Relaxed structures: amorphous C43H32B25 at 2.374 g/cm³

A learned potential made each cell by melting and quenching, and DFT then relaxed it at 0 K.

A cell of the glass, at a fixed density (B32C56H42), relaxed in r2SCAN+rVV10:
130
Lattice="9.0534 0 0 0 9.0534 0 0 0 9.0534" pbc="T T T"
B 5.084 1.923 0.05
H 5.257 3.664 0.053
C 7.204 7.292 0.119
H 0.324 7.952 0.065
B 1.792 3.222 0.202
C 7.709 8.661 0.184
H 4.314 8.809 0.171
B 6.402 4.917 0.262
C 1.312 7.598 0.324
C 4.668 7.879 0.628
H 1.189 6.604 0.728
C 8.43 1.9 0.822
C 3.243 3.645 0.79
H 4.035 5.677 0.843
H 3.775 7.315 0.833
B 2.713 0.634 0.873
H 2.327 5.571 1.146
B 0.674 2.616 1.206
B 7.96 0.529 1.323
C 3.288 5.107 1.348
B 8.373 4.417 1.434
C 1.818 8.54 1.396
C 5.22 1.549 1.551
H 0.232 6.279 1.595
B 6.753 7.222 1.617
H 0.951 0.129 1.683
C 6.093 4.471 1.721
H 6.641 3.546 1.808
H 5.081 4.176 1.833
C 3.65 1.41 1.907
C 5.467 8.014 1.925
B 6.136 0.386 2.021
C 3.468 2.852 1.988
C 8.493 2.966 1.952
H 5.556 2.421 2.099
C 8.73 5.635 2.255
H 2.285 6.744 2.326
C 7.592 6.529 2.641
C 2.192 7.765 2.613
C 7.599 0.624 2.888
C 3.656 5.135 2.85
B 6.367 5.441 2.934
H 1.56 5.276 2.96
C 3.639 3.664 3.14
B 8.01 2.201 3.209
C 4.735 7.53 3.179
H 1.239 7.805 3.231
B 3.345 0.73 3.293
C 4.854 5.983 3.349
C 0.586 5.405 3.402
H 6.774 2.838 3.469
H 2.866 5.571 3.452
C 3.339 8.201 3.474
C 8.065 7.316 3.824
H 4.495 0.976 3.912
H 5.371 7.929 3.958
C 7.734 8.717 3.975
C 2.244 1.626 4.055
H 0.447 0.637 4.191
B 2.47 3.136 4.224
B 0.539 6.776 4.184
C 4.271 3.129 4.327
B 0.621 4.217 4.358
C 7.009 5.102 4.488
B 5.496 5.218 4.524
B 7.232 2.715 4.615
B 3.749 1.708 4.673
C 8.789 2.948 4.664
C 1.197 0.995 4.895
B 2.993 7.824 4.946
B 7.659 6.411 4.996
C 5 3.881 5.168
C 7.601 0.119 5.327
B 7.869 4.141 5.294
C 1.873 4.247 5.286
C 1.536 7.091 5.35
H 5.848 7.028 5.491
H 5.477 8.742 5.453
H 5.718 1.213 5.592
B 6.901 1.462 5.553
C 0.527 2.115 5.712
H 4.369 5.637 5.711
B 2.384 5.701 5.692
B 1.673 8.784 5.742
C 5.334 7.833 5.993
C 3.758 1.18 6.104
C 3.946 7.524 6.111
C 3.204 8.857 6.33
B 1.335 3.314 6.414
C 7.853 6.928 6.391
C 7.825 8.391 6.435
H 8.957 1.653 6.458
H 3.011 1.835 6.549
C 5.205 3.345 6.532
H 7.968 4.272 6.475
C 3.683 6.058 6.465
B 5.083 1.754 6.644
H 7.318 2.087 6.686
H 6.159 3.676 6.947
H 0.121 5.424 6.898
H 6.952 6.611 6.898
H 0.988 9.002 6.874
H 3.164 3.537 7.025
B 1.248 6.993 6.951
H 5.801 7.962 6.967
H 6.102 5.545 7.332
C 8.956 6.426 7.257
C 4.107 3.812 7.466
B 2.196 8.881 7.506
C 7.212 1.468 7.684
C 4.093 5.302 7.699
B 7.765 0.073 7.778
C 5.736 1.209 7.913
C 1.124 3.791 7.908
H 5.541 0.154 8.028
H 1.474 4.831 7.976
H 2.579 1.935 8.072
C 2.09 7.475 8.133
C 5.468 5.659 8.217
B 8.637 3.724 8.261
H 3.1 7.166 8.274
H 3.308 5.481 8.408
C 2.184 1.039 8.532
C 7.787 2.464 8.62
B 8.204 6.264 8.576
H 1.109 1.152 8.685
C 4.278 3.193 8.814
B 5.716 7.042 8.838
H 6.889 2.927 9.031
C 7.955 4.842 9.012

A cell of the glass, at a fixed density (B33C56H41), relaxed in r2SCAN+rVV10:
130
Lattice="9.0812 0 0 0 9.0812 0 0 0 9.0812" pbc="T T T"
H 3.337 6.486 0
H 1.552 6.957 0.036
H 3.965 3.308 0.066
C 6.308 3.213 0.225
C 5.631 7.213 0.206
H 4.722 0.064 0.395
H 5.11 6.139 0.44
C 8.205 1.418 0.53
H 6.319 4.25 0.541
H 5.298 1.434 0.558
H 2.497 7.861 0.567
C 4.525 8.101 0.613
C 1.528 4.117 0.846
C 2.193 1.226 0.924
B 7.154 6.98 0.89
H 2.657 0.252 0.988
H 0.918 3.226 0.985
C 5.459 2.362 1.105
C 4.156 3.156 1.115
H 7.961 4.497 1.12
B 0.706 5.434 1.092
C 8.24 8.143 1.19
C 7.693 0.47 1.396
H 1.217 1.082 1.375
B 2.803 3.919 1.68
B 5.297 5.929 1.728
B 3.027 2.161 1.864
B 4.393 4.564 1.924
H 0.24 2.307 2.128
H 1.06 8.409 2.052
C 7.762 4.707 2.157
C 6.866 5.975 2.176
B 4.539 7.679 2.157
H 3.83 1.098 2.306
C 0.818 6.326 2.337
C 0.197 7.776 2.276
C 6.807 0.758 2.494
C 5.888 1.952 2.467
H 7.254 3.828 2.553
B 2.272 6.19 2.89
C 2.467 3.169 3.03
C 3.382 7.2 3.037
B 3.143 4.694 3.089
B 8.919 5.268 3.071
B 5.837 6.961 3.058
H 2.282 9.048 3.12
C 0.22 2.269 3.203
B 5.905 8.677 3.163
B 4.503 1.445 3.282
H 8.258 2.4 3.427
H 0.806 4.271 3.357
H 0.518 1.265 3.473
C 4.638 4.263 3.501
B 5.436 2.859 3.609
B 7.605 0.149 3.745
C 1.177 3.282 3.724
C 8.824 8.188 3.66
B 7.061 6.041 3.892
B 3.709 2.88 3.997
H 3.737 7.035 4.083
H 8.252 7.343 4.074
C 2.2 8.9 4.206
C 4.761 0.21 4.281
H 7.571 4.386 4.332
H 1.317 7.041 4.401
C 8.228 5.265 4.471
C 5.749 6.429 4.528
H 2.184 0.864 4.551
C 0.987 8.085 4.559
B 5.238 5.027 4.661
H 8.351 3.318 4.762
B 3.559 8.408 4.845
B 6.252 8.741 4.834
C 6.127 2.855 4.98
H 5.079 0.839 5.141
C 7.381 0.621 5.329
C 1.492 3.491 5.27
H 3.664 5.428 5.31
H 0.804 1.443 5.44
C 7.19 1.991 5.409
B 2.994 3.037 5.477
C 5.897 4.046 5.62
C 6.116 7.419 5.572
C 8.304 2.832 5.728
C 1.117 4.874 5.844
C 8.732 5.142 5.923
C 0.615 2.371 5.969
H 7.107 7.164 5.975
B 0.629 8.069 6.063
C 3.354 6.035 6.173
C 3.721 7.509 6.186
C 1.892 5.887 6.333
H 2.081 0.704 6.396
B 8.321 8.964 6.357
H 8.577 6.07 6.455
H 5.195 1.618 6.565
C 8.025 3.951 6.685
C 5.135 7.676 6.695
C 3.531 2.999 6.921
H 3.81 4.061 6.911
C 6.555 4.289 6.892
H 3.908 5.638 7.038
C 1.35 7.115 7.026
H 5.232 8.733 6.989
H 3.628 0.742 7.052
C 2.621 0.475 7.309
C 4.81 2.249 7.359
B 2.759 7.999 7.422
B 0.67 2.267 7.53
B 6.538 5.587 7.743
C 5.714 6.897 7.813
C 7.797 8.793 7.765
C 2.412 2.924 7.898
B 5.876 3.245 7.856
C 8.661 3.345 7.978
B 7.22 7.327 7.993
H 6.936 0.31 8.076
H 4.551 1.577 8.164
B 2.042 1.441 8.406
B 0.529 4.429 8.361
H 2.765 4.978 8.369
C 0.734 6.978 8.423
B 0.034 0.841 8.506
C 2.078 4.152 8.484
C 7.656 6.023 8.68
C 9.067 5.77 8.785
H 0.864 9.025 8.823
B 8.954 8.211 8.876
C 3.292 7.582 8.963
B 7.744 2.735 9.072

A cell of the glass, at a fixed density (B32C56H42), relaxed in r2SCAN+rVV10:
130
Lattice="9.0534 0 0 0 9.0534 0 0 0 9.0534" pbc="T T T"
B 4.047 4.562 0.228
H 4.82 5.574 0.273
H 2.598 3 0.364
H 4.615 1.889 0.541
B 6.15 5.418 0.615
C 8.292 1.626 0.803
B 0.035 4.347 0.843
C 9.005 0.459 0.911
C 1.333 5.228 0.922
B 0.466 2.726 0.995
H 2.209 1.544 1.085
C 0.738 6.59 1.092
H 1.575 7.267 1.253
C 4.832 7.858 1.272
B 7.327 7.272 1.43
H 6.668 3.04 1.507
H 4.689 6.8 1.489
H 6.513 0.13 1.568
H 3.463 0.399 1.697
C 3.743 4.147 1.722
H 2.842 7.812 1.694
H 1.564 8.677 1.697
C 1.716 2.245 1.789
H 8.276 4.419 1.777
B 7.654 2.477 1.9
C 6.197 8.176 1.862
B 2.506 5.092 1.955
C 8.682 6.819 2.044
C 3.665 8.425 2.021
C 0.693 0.108 2.084
H 5.142 1.292 2.139
C 5.966 5.133 2.147
B 3.039 2.914 2.305
C 4.861 4.501 2.563
C 1.249 1.241 2.87
B 8.398 5.584 2.925
H 1.816 6.77 2.941
B 8.978 8.126 2.981
C 4.983 1.404 3.21
C 2.56 6.024 3.183
C 8.006 2.496 3.349
C 6.891 5.409 3.261
B 2.61 0.944 3.482
C 3.63 2.023 3.487
H 5.736 2.127 3.503
B 6.283 8.14 3.482
C 3.852 8.29 3.513
H 4.768 4.238 3.602
C 7.758 8.812 3.745
B 0.349 2.074 3.793
C 5.041 0.035 3.917
H 7.56 3.28 3.935
H 6.768 4.568 3.923
B 7.523 1.192 3.969
B 1.873 4.851 3.979
C 0.33 5.009 4
B 3.651 6.714 3.987
H 2.881 8.762 4.073
C 6.495 6.65 4.16
C 0.707 7.704 4.358
H 6.502 1.371 4.676
H 8.904 4.316 4.679
H 7.428 6.785 4.729
H 1.587 8.214 4.728
B 0.697 6.28 4.854
H 4.984 0.232 4.981
B 3.554 2.55 5.047
H 5.462 3.504 4.981
B 8.52 8.373 4.986
C 2.656 4.026 5.074
C 4.296 5.984 5.186
C 5.651 6.016 5.175
C 0.587 2.267 5.298
H 6.949 4.388 5.578
B 1.602 1.333 5.837
B 7.08 1.452 5.778
C 4.902 2.996 5.77
C 8.334 2.396 6.01
B 1.681 3.228 5.987
C 3.579 4.952 6.032
C 2.992 1.249 6.082
C 6.526 5.244 6.09
H 5.162 8.213 6.12
H 8.063 3.432 6.163
C 0.907 5.891 6.329
H 7.379 5.875 6.324
B 7.273 8.927 6.271
H 1.917 8.327 6.443
C 5.812 2.055 6.47
H 3.264 7.234 6.495
C 8.654 8.216 6.547
B 2.14 4.891 6.643
H 0.28 5.035 6.651
C 6.039 8.201 6.747
C 4.558 4.039 6.832
H 6.387 2.783 7.049
H 6.208 7.18 7.004
B 8.99 6.831 7.147
C 2.507 7.713 7.116
C 3.708 0.779 7.158
B 8.384 1.62 7.316
C 5.782 4.875 7.29
C 8.854 0.189 7.452
C 5.067 1.254 7.548
H 5.303 5.806 7.597
C 1.567 6.655 7.627
B 1.575 3.607 7.69
C 3.281 8.657 8.023
C 5.729 9.026 7.994
H 2.699 1.805 8.23
C 4.115 3.431 8.191
H 4.656 6.986 8.209
B 9.019 3.451 8.347
C 8.159 6.168 8.338
C 2.747 2.882 8.375
C 8.13 4.716 8.502
B 2.016 5.29 8.511
H 6.608 0.218 8.591
C 7.885 2.209 8.571
C 6.623 4.395 8.553
C 5.043 2.298 8.673
H 3.28 5.52 8.677
H 6.588 7.556 8.66
B 4.63 8.067 8.721
H 1.342 9.021 8.684
B 6.501 2.898 8.753
B 0.432 7.199 8.766
C 0.26 8.766 8.758
H 2.699 0.023 8.856
C 7.051 6.678 9.051

A cell of the glass, at a fixed density (B33C55H41), relaxed in r2SCAN+rVV10:
129
Lattice="9.0471 0 0 0 9.0471 0 0 0 9.0471" pbc="T T T"
C 1.992 4.401 0.101
C 7.262 4.559 0.14
B 4.367 5.517 0.123
B 1.288 0.785 0.175
B 7.896 7.279 0.267
C 6.295 7.415 0.265
C 8.483 3.629 0.413
H 0.288 5.493 0.462
H 3.332 1.201 0.554
H 6.737 0.378 0.679
C 0.622 4.522 0.746
H 8.188 0.647 0.822
C 2.391 1.697 0.751
C 3.029 5.192 0.868
C 5.516 6.254 0.907
H 4.173 8.92 0.916
H 4.792 2.194 1.121
H 0.72 6.634 1.092
C 0.135 0.721 1.221
H 2.612 6.14 1.213
C 6.251 8.601 1.186
C 6.582 5.229 1.303
C 8.908 7.207 1.427
H 2.616 8.134 1.376
H 3.55 3.366 1.549
C 4.935 0.058 1.673
H 7.357 5.867 1.715
H 5.057 6.623 1.844
B 0.626 8.462 1.75
C 8.591 3.042 1.929
C 5.096 1.569 1.956
H 6.193 1.709 2.005
C 3.361 4.301 2.058
H 6.881 8.423 2.064
C 0.326 1.742 2.292
B 1.968 1.898 2.31
C 0.477 4.302 2.29
C 2.047 8.134 2.322
C 6.218 4.344 2.44
B 7.161 3.205 2.547
H 1.998 7.075 2.55
B 8.564 6.724 2.845
B 1.973 4.038 2.92
B 4.703 4.459 2.86
B 4.459 8.586 3.011
H 2.015 2.827 3.145
H 3.124 6.116 3.114
C 8.732 5.248 3.249
H 6.283 6.498 3.236
C 4.454 1.926 3.261
H 6.79 2.397 3.417
H 4.216 2.99 3.376
C 2.921 8.771 3.356
C 3.062 1.29 3.489
C 8.91 1.243 3.718
B 7.78 0.166 3.841
B 7.288 4.798 3.761
C 7.975 7.639 3.948
H 0.783 0.805 4.124
H 8.978 3.288 4.141
C 3.634 6.225 4.066
H 1.432 6.988 4.142
C 6.573 7.057 4.13
C 4.549 5.172 4.202
H 0.246 5.343 4.177
C 6.396 0.457 4.302
B 3.874 7.715 4.308
B 5.504 8.181 4.32
B 5.413 1.611 4.495
C 2.067 4.273 4.506
C 8.577 2.408 4.638
B 7.053 2.839 4.624
H 2.9 3.596 4.824
C 2.61 8.54 4.922
H 1.203 3.916 5.036
H 6.516 6.38 4.959
B 8.972 8.032 5.035
B 2.881 1.15 5.148
C 1.442 7.575 5.063
H 5.971 2.501 5.191
C 6.739 4.341 5.166
B 2.659 5.493 5.186
B 5.219 4.659 5.42
B 5.844 0.203 5.709
H 0.316 5.686 5.712
C 4.524 1.224 5.798
B 4.241 8.514 5.795
H 8.633 8.784 5.938
B 1.822 2.153 6.049
C 0.243 2.375 5.954
H 7.447 6.696 6.085
B 1.014 6.534 6.152
H 4.884 6.6 6.179
H 8.963 1.447 6.409
B 7.393 4.152 6.537
C 4.291 4.657 6.712
C 2.953 5.518 6.751
C 8.786 3.475 6.907
C 4.543 7.38 6.874
H 0.513 4.262 6.957
C 4.929 1.954 7.141
H 1.937 0.69 7.215
C 2.368 2.96 7.203
C 7.34 6.671 7.157
C 6.271 0.009 7.269
C 6.289 2.606 7.503
B 3.905 3.065 7.512
C 3.294 6.828 7.488
B 8.831 8.803 7.539
C 7.528 0.595 7.574
B 2.118 4.437 7.584
C 0.761 6.676 7.694
B 5.966 7.536 7.693
C 1.339 0.022 7.848
B 7.276 5.307 7.831
B 1.931 7.614 7.774
C 7.428 1.929 7.899
C 8.489 7.335 7.881
C 5.106 0.753 7.991
B 6.253 4.01 8.043
C 4.882 4.674 7.974
H 0.774 5.668 8.049
H 4.206 0.147 8.051
C 8.61 2.757 8.243
H 0.425 2.114 8.354
H 3.503 6.61 8.572
B 2.461 2.91 8.79
H 3.942 3.232 8.792
H 5.415 1.052 8.962

A cell of the glass, at a fixed density (B32C56H42), relaxed in r2SCAN+rVV10:
130
Lattice="9.0534 0 0 0 9.0534 0 0 0 9.0534" pbc="T T T"
B 8.501 4.384 0.045
H 4.455 5.822 0.01
B 2.844 7.661 0.026
H 1.619 5.32 0.143
C 5.967 0.776 0.184
C 6.745 7.582 0.246
H 7.036 0.911 0.297
H 0.115 5.373 0.373
H 2.086 8.719 0.353
B 8.26 7.353 0.463
H 4.024 1.462 0.636
B 3.454 4.456 0.571
H 5.343 2.978 0.689
C 5.565 8.414 0.696
C 0.814 2.442 0.815
B 5.148 1.865 0.944
H 8.248 0.046 1.018
C 2.146 1.808 0.96
H 5.721 4.628 1.03
C 2.213 5.23 1.033
C 2.586 6.646 1.23
H 4.339 4.6 1.299
H 1.589 7.112 1.422
B 2.13 0.339 1.473
C 8.733 1.944 1.46
C 7.616 4.109 1.484
B 8.928 5.195 1.61
H 2.694 2.375 1.738
C 7.595 2.741 1.75
H 6.505 5.901 1.848
C 8.627 0.557 1.928
C 6.411 4.815 1.856
C 8.59 6.704 1.891
B 4.881 8.178 2.081
B 0.991 3.171 2.248
C 1.297 4.695 2.2
B 3.589 7.101 2.287
C 0.847 8.991 2.296
H 3.779 3.422 2.369
B 3.292 8.746 2.436
B 6.624 1.775 2.528
B 0.737 7.478 2.539
C 5.112 1.75 2.599
C 7.508 0.53 2.953
C 4.603 0.418 3.086
C 4.575 3.105 3.056
B 5.7 4.231 3.131
H 1.139 0.464 3.196
H 0.544 2.66 3.204
B 7.688 6.87 3.152
H 2.399 2.093 3.301
C 6.953 8.242 3.293
B 4.697 6.784 3.462
H 8.26 4.046 3.587
C 1.631 5.333 3.606
C 5.588 8.168 3.647
H 2.696 5.126 3.726
C 1.534 6.886 3.739
C 2.938 7.564 3.702
H 6.524 3.562 3.776
H 7.944 0.966 3.881
B 3.335 0.209 4.044
C 5.119 5.402 4.113
B 2.505 2.781 4.234
H 0.152 8.609 4.323
C 3.97 3.279 4.423
C 8.43 4.594 4.5
C 7.653 5.918 4.485
H 6.006 1.652 4.62
H 1.252 0.947 4.734
C 0.869 4.657 4.77
C 4.139 4.597 4.923
B 0.633 7.465 4.906
H 0.506 2.594 4.994
C 6.243 5.747 5.037
B 4.97 8.808 5.048
C 1.373 3.245 5.137
B 3.303 8.079 5.183
B 2.354 0.626 5.338
H 8.001 3.962 5.276
B 0.582 0.041 5.367
C 5.366 1.218 5.38
C 8.362 6.884 5.444
B 4.091 2.098 5.513
H 7.635 7.72 5.487
H 1.001 5.277 5.66
H 2.64 5.942 5.684
H 6.256 3.456 5.763
H 8.034 1.459 5.972
B 1.789 8.169 6.154
B 3.525 5.119 6.273
C 5.975 5.944 6.327
C 8.646 0.65 6.37
C 2.889 1.766 6.427
B 3.019 6.921 6.435
B 4.489 7.906 6.387
C 1.894 2.975 6.564
C 5.845 1.65 6.693
C 6.255 2.919 6.699
H 7.947 8.959 6.724
H 8.852 2.959 6.838
C 4.589 6.246 6.912
H 8.407 4.494 6.988
B 8.287 6.745 6.981
C 2.66 4.148 7.183
C 0.64 2.619 7.431
C 7.006 6.003 7.402
H 6.456 8.915 7.414
B 1.833 0.362 7.453
C 0.453 1.122 7.536
H 1.892 4.841 7.547
C 4.388 8.968 7.603
C 5.734 0.621 7.737
C 3.228 0.97 7.704
B 1.733 7.574 7.723
C 7.681 4.684 7.779
C 6.734 3.544 7.9
H 4.506 3.512 7.966
C 0.188 7.158 8.133
H 0.528 6.113 8.259
C 3.505 3.613 8.359
C 4.833 6.576 8.356
H 8.99 0.873 8.461
H 7.148 2.751 8.516
H 5.918 3.952 8.49
C 6.295 6.664 8.462
C 0.574 3.341 8.755
H 1.449 3.941 8.75
C 4.358 7.978 8.779
B 3.23 2.073 8.865

A cell of the glass, at a fixed density (B33C56H41), relaxed in r2SCAN+rVV10:
130
Lattice="9.0812 0 0 0 9.0812 0 0 0 9.0812" pbc="T T T"
C 5.336 1.868 0.068
B 7.261 3.356 0.096
H 2.347 6.733 0.106
C 0.889 3.479 0.179
H 4.925 7.438 0.182
C 7.399 7.521 0.227
H 7.078 8.547 0.169
C 3.092 2.444 0.283
H 3.268 5.237 0.333
C 8.606 2.87 0.353
C 1.339 0.417 0.503
H 3.592 8.508 0.572
C 6.484 4.586 0.66
C 0.788 8.272 0.729
H 8.065 0.628 0.826
C 2.717 6.028 0.839
C 4.35 7.85 1.013
H 5.601 4.141 1.132
H 5.908 0.119 1.3
B 8.93 5.457 1.391
C 3.007 1.809 1.527
B 5.43 1.933 1.616
C 1.058 3.96 1.627
B 7.05 6.847 1.571
C 1.909 0.994 1.705
C 7.365 5.326 1.675
C 3.638 6.757 1.76
B 7.996 2.602 1.92
H 3.293 4.154 1.872
B 1.668 5.469 1.872
C 5.278 8.594 1.941
C 0.851 7.887 2.099
H 8.114 9.018 2.333
C 4.14 1.866 2.415
C 2.354 4.146 2.394
C 0.615 6.481 2.417
H 2.98 7.328 2.409
C 6.658 2.059 2.527
H 4.88 4.797 2.465
C 6.225 7.652 2.635
H 7.032 1.037 2.656
B 0.219 3.132 2.672
H 7.194 4.933 2.655
B 4.539 5.904 2.747
B 1.742 9.009 2.811
B 4.469 0.389 2.936
B 0.751 1.42 2.902
B 9.06 9.005 3.016
H 6.919 8.304 3.157
H 6.322 4.441 3.535
H 7.853 6.692 3.462
C 8.891 6.404 3.639
C 5.498 6.792 3.616
B 2.343 3.413 3.695
H 3.791 5.136 3.652
B 4.424 2.461 3.786
C 6.049 2.414 3.912
C 1.064 2.555 3.941
H 2.097 6.127 4.057
H 6.21 6.164 4.141
C 2.484 8.742 4.072
H 8.6 8.724 4.189
B 9.07 3.633 4.315
B 3.305 6.045 4.28
C 3.854 8.961 4.288
C 6.328 3.813 4.404
B 8.656 5.198 4.517
B 0.217 7.64 4.494
B 4.486 7.417 4.626
H 0.782 4.607 4.729
H 6.496 8.466 4.697
C 3.389 3.147 4.763
H 5.505 4.256 4.977
C 1.647 8.026 5.008
B 5.992 1.513 5.12
H 3.926 4.001 5.146
B 7.606 4.005 5.266
H 8.518 0.835 5.446
B 1.249 1.995 5.388
B 2.102 6.607 5.43
C 6.062 0.02 5.459
H 8.595 7.536 5.581
C 4.562 8.74 5.569
C 7.628 5.584 5.706
C 3.838 6.325 5.658
C 2.623 2.487 5.913
B 8.861 6.288 6.03
C 0.33 0.951 6.051
B 6.339 6.217 6.114
H 5.142 3.22 6.191
C 1.281 8.827 6.221
H 3.19 1.645 6.306
H 7.816 8.551 6.336
C 5.557 2.263 6.36
C 4.925 5.627 6.354
C 1.183 6.098 6.511
H 3.332 6.886 6.465
C 7.849 3.367 6.717
C 6.824 8.757 6.741
H 8.882 3.046 6.875
H 4.867 1.708 6.956
C 3.901 8.798 6.972
C 6.851 2.318 7.059
C 6.412 7.405 7.124
B 2.351 0.136 7.24
B 2.514 3.463 7.206
C 1.657 4.898 7.314
B 1.064 7.605 7.268
H 7.755 4.199 7.402
C 4.912 4.867 7.541
H 4.111 7.849 7.484
H 4.549 0.343 7.569
B 7.34 0.956 7.557
B 0.071 1.159 7.574
H 8.979 7.907 7.721
C 4.021 3.814 7.794
H 2.483 5.384 7.868
H 2.009 7.716 8.03
C 1.484 1.111 8.293
C 6.581 6.784 8.302
H 8.163 5.484 8.41
C 1.92 2.604 8.519
C 0.837 4.744 8.462
B 6.028 5.353 8.514
C 6.633 2.079 8.556
C 4.263 2.813 8.785
H 4.914 0.883 8.945
B 8.983 7.349 8.92
B 8.088 1.418 9.042
C 0.007 5.759 8.954
